Relaxed structures: P63/mmc WS2(0001) on P4/nmm CaHCl(001)

5 cells of WS2(0001) on 3 of CaHCl(001), with [1-100] along [110]; the film is strained by +2.0% and −1.8% in the plane and +0.5% along its normal. The learned potential PET-MAD placed the film on the substrate, for up to three pairs of terminations. DFT then relaxed up to 6 Å on each side of the interface, with the rest of the substrate held and the rest of the film rigid, and the same atoms of each slab alone.

The interface (18 Ca, 18 Cl, 18 H, 40 S and 20 W atoms), relaxed in r2SCAN+rVV10:
114
Lattice="3.8077 3.8077 0 -7.6155 3.8077 0 0 0 57.6" pbc="T T F"
Cl -5.71 3.813 7.201
Cl -1.903 3.813 7.201
Cl 1.905 3.813 7.201
Ca -3.806 1.907 8.349
Ca 0.002 1.907 8.349
Ca -3.806 5.715 8.349
H -0.001 0.002 9.659
H -1.905 1.907 9.658
H 1.902 1.907 9.658
H -3.809 3.809 9.659
H -0.001 3.809 9.659
H -1.905 5.715 9.658
Ca -5.714 3.811 10.97
Ca -1.906 3.811 10.97
Ca 1.901 3.81 10.97
Cl -3.808 1.904 12.029
Cl 0 1.904 12.029
Cl -3.808 5.712 12.029
Cl -5.712 3.808 14.073
Cl -1.904 3.808 14.073
Cl 1.904 3.808 14.073
Ca -3.808 1.904 15.133
Ca 0 1.904 15.133
Ca -3.808 5.712 15.133
H 0 0 16.455
H -1.904 1.904 16.455
H 1.904 1.904 16.455
H -3.808 3.808 16.455
H 0 3.808 16.455
H -1.904 5.712 16.455
Ca -5.712 3.808 17.777
Ca -1.904 3.808 17.777
Ca 1.904 3.808 17.777
Cl -3.808 1.904 18.837
Cl 0 1.904 18.837
Cl -3.808 5.712 18.837
Cl -5.712 3.808 20.881
Cl -1.904 3.808 20.881
Cl 1.904 3.808 20.881
Ca -0.002 1.901 21.931
Ca -3.81 5.709 21.931
Ca -0.003 5.708 21.931
H -1.908 1.898 23.232
H -3.812 3.802 23.232
H -0.003 3.801 23.227
H 3.804 3.805 23.23
H -5.714 5.708 23.23
H -1.91 5.708 23.227
Ca -5.717 3.803 24.531
Ca -1.91 3.801 24.525
Ca 1.9 3.801 24.531
Cl 0.002 1.901 25.647
Cl -3.81 5.711 25.647
Cl -0.025 5.686 25.642
S -0.674 0.498 28.805
S -2.945 2.797 28.816
S 0.093 3.556 28.81
S -5.244 5.068 28.805
S -2.186 5.835 28.81
W 0.606 1.781 30.365
W -4.72 3.307 30.372
W -1.672 4.071 30.377
W 1.372 4.83 30.372
W -3.961 6.349 30.366
S -0.668 0.501 31.928
S -2.952 2.79 31.935
S 0.096 3.548 31.933
S -5.241 5.074 31.928
S -2.194 5.838 31.933
S -1.235 2.213 35.121
S 1.811 2.974 35.121
S -6.566 3.736 35.121
S -3.519 4.497 35.121
S -0.473 5.259 35.121
W 0.535 1.698 36.684
W -4.795 3.221 36.684
W -1.749 3.982 36.684
W 1.297 4.744 36.684
W -4.034 6.267 36.684
S -1.236 2.213 38.247
S 1.81 2.974 38.247
S -6.567 3.736 38.247
S -3.52 4.498 38.247
S -0.474 5.259 38.247
S 0.538 1.7 41.367
S -4.793 3.223 41.367
S -1.746 3.985 41.367
S 1.3 4.746 41.367
S -4.031 6.269 41.367
W -1.232 2.216 42.927
W 1.815 2.978 42.927
W -6.562 3.739 42.927
W -3.516 4.501 42.927
W -0.47 5.262 42.927
S 0.539 1.7 44.488
S -4.791 3.223 44.488
S -1.745 3.985 44.488
S 1.301 4.747 44.488
S -4.03 6.27 44.488
S -1.232 2.218 47.538
S 1.814 2.979 47.538
S -6.563 3.741 47.538
S -3.517 4.502 47.538
S -0.471 5.264 47.538
W 0.537 1.7 49.1
W -4.794 3.223 49.1
W -1.748 3.985 49.1
W 1.298 4.746 49.1
W -4.032 6.269 49.1
S -1.233 2.215 50.663
S 1.813 2.977 50.663
S -6.564 3.738 50.663
S -3.518 4.5 50.663
S -0.472 5.261 50.663

The strained slab of P63/mmc WS2(0001) alone (40 S and 20 W atoms), relaxed in r2SCAN+rVV10:
60
Lattice="3.8077 3.8077 0 -7.6155 3.8077 0 0 0 35.84" pbc="T T F"
S -0.691 0.478 6.976
S -2.975 2.763 6.976
S 0.071 3.524 6.976
S -5.26 5.048 6.976
S -2.214 5.809 6.976
W 0.587 1.756 8.537
W -4.744 3.28 8.537
W -1.697 4.041 8.537
W 1.349 4.803 8.537
W -3.982 6.326 8.537
S -0.691 0.478 10.097
S -2.975 2.763 10.097
S 0.071 3.524 10.097
S -5.26 5.048 10.097
S -2.214 5.809 10.097
S -1.226 2.221 13.21
S 1.82 2.983 13.21
S -6.557 3.744 13.21
S -3.511 4.506 13.21
S -0.464 5.268 13.21
W 0.544 1.706 14.772
W -4.787 3.229 14.772
W -1.74 3.991 14.772
W 1.306 4.752 14.772
W -4.025 6.275 14.772
S -1.227 2.221 16.336
S 1.819 2.983 16.336
S -6.558 3.744 16.336
S -3.512 4.506 16.336
S -0.465 5.268 16.336
S 0.547 1.709 19.456
S -4.784 3.232 19.456
S -1.738 3.993 19.456
S 1.309 4.755 19.456
S -4.022 6.278 19.456
W -1.223 2.224 21.016
W 1.823 2.986 21.016
W -6.554 3.747 21.016
W -3.507 4.509 21.016
W -0.461 5.271 21.016
S 0.548 1.709 22.577
S -4.783 3.232 22.577
S -1.736 3.993 22.577
S 1.31 4.755 22.577
S -4.021 6.278 22.577
S -1.223 2.226 25.627
S 1.823 2.988 25.627
S -6.554 3.749 25.627
S -3.508 4.511 25.627
S -0.462 5.272 25.627
W 0.546 1.709 27.189
W -4.785 3.232 27.189
W -1.739 3.993 27.189
W 1.307 4.755 27.189
W -4.024 6.278 27.189
S -1.224 2.224 28.751
S 1.822 2.985 28.751
S -6.555 3.747 28.751
S -3.509 4.508 28.751
S -0.463 5.27 28.751
